Relaxed point defects in LiAgZn14 (Amm2)

Each is one defect in a periodic cell, named by the atoms that it adds and removes. Nearby atoms may have rearranged, and its site needn't be the most stable one. Unless it was free, the lattice is the bulk crystal's, which may come from another functional.

One Zn vacancy (Ag3Li3Zn41), relaxed in r2SCAN:
47
Lattice="8.6954 -5.4739 0 8.6954 2.737 -4.7852 17.3908 5.4739 0" pbc="T T T"
Ag 17.391 0 -4.777
Li 8.699 2.732 -4.766
Li 17.387 2.742 -4.766
Li 26.086 2.737 -4.783
Ag 17.39 5.468 -4.783
Ag 26.087 5.48 -4.783
Zn 15.181 -1.388 -3.993
Zn 19.632 -1.408 -3.959
Zn 10.942 1.414 -3.954
Zn 15.15 1.408 -3.959
Zn 19.6 1.388 -3.993
Zn 23.889 1.388 -3.995
Zn 28.297 1.373 -3.972
Zn 15.144 4.06 -3.954
Zn 19.597 4.101 -3.968
Zn 23.875 4.101 -3.972
Zn 28.283 4.086 -3.995
Zn 23.88 6.847 -3.968
Zn 13.042 -2.733 -3.175
Zn 13.039 0.049 -3.224
Zn 21.742 -0.049 -3.224
Zn 21.739 2.733 -3.175
Zn 21.738 5.474 -3.159
Zn 8.691 -1.327 -2.388
Zn 17.377 -1.327 -2.402
Zn 8.676 1.336 -2.379
Zn 17.404 1.327 -2.402
Zn 26.09 1.327 -2.388
Zn 17.41 4.138 -2.379
Zn 10.852 -2.72 -1.609
Zn 15.221 -2.714 -1.61
Zn 10.892 0.039 -1.601
Zn 15.186 0.041 -1.601
Zn 19.596 -0.041 -1.601
Zn 23.889 -0.039 -1.601
Zn 10.875 2.736 -1.646
Zn 15.211 2.738 -1.646
Zn 19.561 2.714 -1.61
Zn 23.93 2.72 -1.609
Zn 6.491 0 -1.535
Zn 19.595 5.474 -1.535
Zn 13.047 1.435 -0.878
Zn 13.039 4.039 -0.878
Zn 13.036 -1.335 -0.82
Zn 21.745 1.335 -0.82
Zn 13.039 -4.102 -0.734
Zn 4.351 -1.372 -0.734

One Li vacancy (Ag3Li2Zn42), relaxed in r2SCAN:
47
Lattice="8.6954 -5.4739 0 8.6954 2.737 -4.7852 17.3908 5.4739 0" pbc="T T T"
Li 17.386 2.73 -4.773
Li 26.091 2.744 -4.773
Ag 17.391 5.474 -4.77
Zn 15.229 -1.406 -3.989
Zn 19.552 -1.405 -3.989
Zn 10.857 1.406 -3.989
Zn 15.192 1.371 -3.981
Zn 19.59 1.373 -3.978
Zn 23.89 1.38 -3.976
Zn 28.29 1.382 -3.977
Zn 15.187 4.092 -3.977
Zn 19.587 4.094 -3.976
Zn 23.887 4.101 -3.978
Zn 28.285 4.102 -3.981
Zn 23.925 6.879 -3.989
Zn 13.047 -2.739 -3.182
Zn 13.043 0 -3.202
Zn 21.743 -0.004 -3.192
Zn 13.039 2.739 -3.182
Zn 21.738 2.737 -3.176
Zn 21.734 5.478 -3.192
Zn 17.39 -1.362 -2.419
Zn 8.696 -1.32 -2.399
Zn 17.39 1.32 -2.399
Zn 26.084 1.32 -2.358
Zn 8.696 1.362 -2.419
Zn 17.393 4.154 -2.358
Zn 10.849 -2.743 -1.616
Zn 15.238 -2.736 -1.621
Zn 6.507 0.003 -1.584
Zn 10.877 0.003 -1.583
Zn 15.209 -0.003 -1.583
Zn 19.579 -0.003 -1.584
Zn 10.848 2.736 -1.621
Zn 15.237 2.743 -1.616
Zn 19.544 2.739 -1.613
Zn 23.933 2.735 -1.613
Zn 23.95 0.004 -1.542
Zn 19.527 5.47 -1.542
Zn 13.038 -4.102 -0.806
Zn 13.04 -1.379 -0.804
Zn 13.046 1.379 -0.804
Zn 21.75 1.375 -0.797
Zn 13.049 4.102 -0.806
Zn 21.727 4.099 -0.797
Ag 8.698 -2.768 -0.004
Ag 17.389 2.768 -0.004

One Ag vacancy (Ag2Li3Zn42), relaxed in r2SCAN:
47
Lattice="8.6954 -5.4739 0 8.6954 2.737 -4.7852 17.3908 5.4739 0" pbc="T T T"
Li 26.092 2.65 -4.778
Li 17.385 2.824 -4.778
Zn 15.188 -1.391 -3.991
Zn 19.584 -1.394 -3.993
Zn 23.926 1.334 -3.977
Zn 28.259 1.349 -3.978
Zn 10.898 1.391 -3.991
Zn 15.191 1.389 -3.968
Zn 19.577 1.393 -3.967
Zn 15.218 4.125 -3.978
Zn 19.551 4.14 -3.977
Zn 23.9 4.081 -3.967
Zn 28.286 4.085 -3.968
Zn 23.893 6.868 -3.993
Zn 13.066 -2.737 -3.168
Zn 13.043 0 -3.192
Zn 21.719 -0.013 -3.194
Zn 13.02 2.737 -3.168
Zn 21.738 2.737 -3.193
Zn 21.758 5.487 -3.194
Zn 26.08 1.314 -2.452
Zn 17.397 4.159 -2.452
Zn 17.385 -1.378 -2.397
Zn 8.695 -1.321 -2.389
Zn 17.391 1.321 -2.389
Zn 8.701 1.378 -2.397
Zn 10.848 -2.727 -1.622
Zn 6.536 0.04 -1.562
Zn 10.853 0.034 -1.566
Zn 15.233 -0.034 -1.566
Zn 19.55 -0.04 -1.562
Zn 23.919 -0.002 -1.605
Zn 15.238 2.727 -1.622
Zn 19.547 2.725 -1.62
Zn 23.93 2.749 -1.62
Zn 19.558 5.476 -1.605
Zn 15.344 -2.733 -1.505
Zn 10.742 2.733 -1.505
Zn 13.045 -4.081 -0.818
Zn 13.032 -1.367 -0.796
Zn 13.054 1.367 -0.796
Zn 21.738 1.368 -0.814
Zn 13.041 4.081 -0.818
Zn 21.739 4.106 -0.814
Ag 8.691 -2.727 -0.001
Ag 17.395 2.727 -0.001
Li 17.391 5.474 -0.014
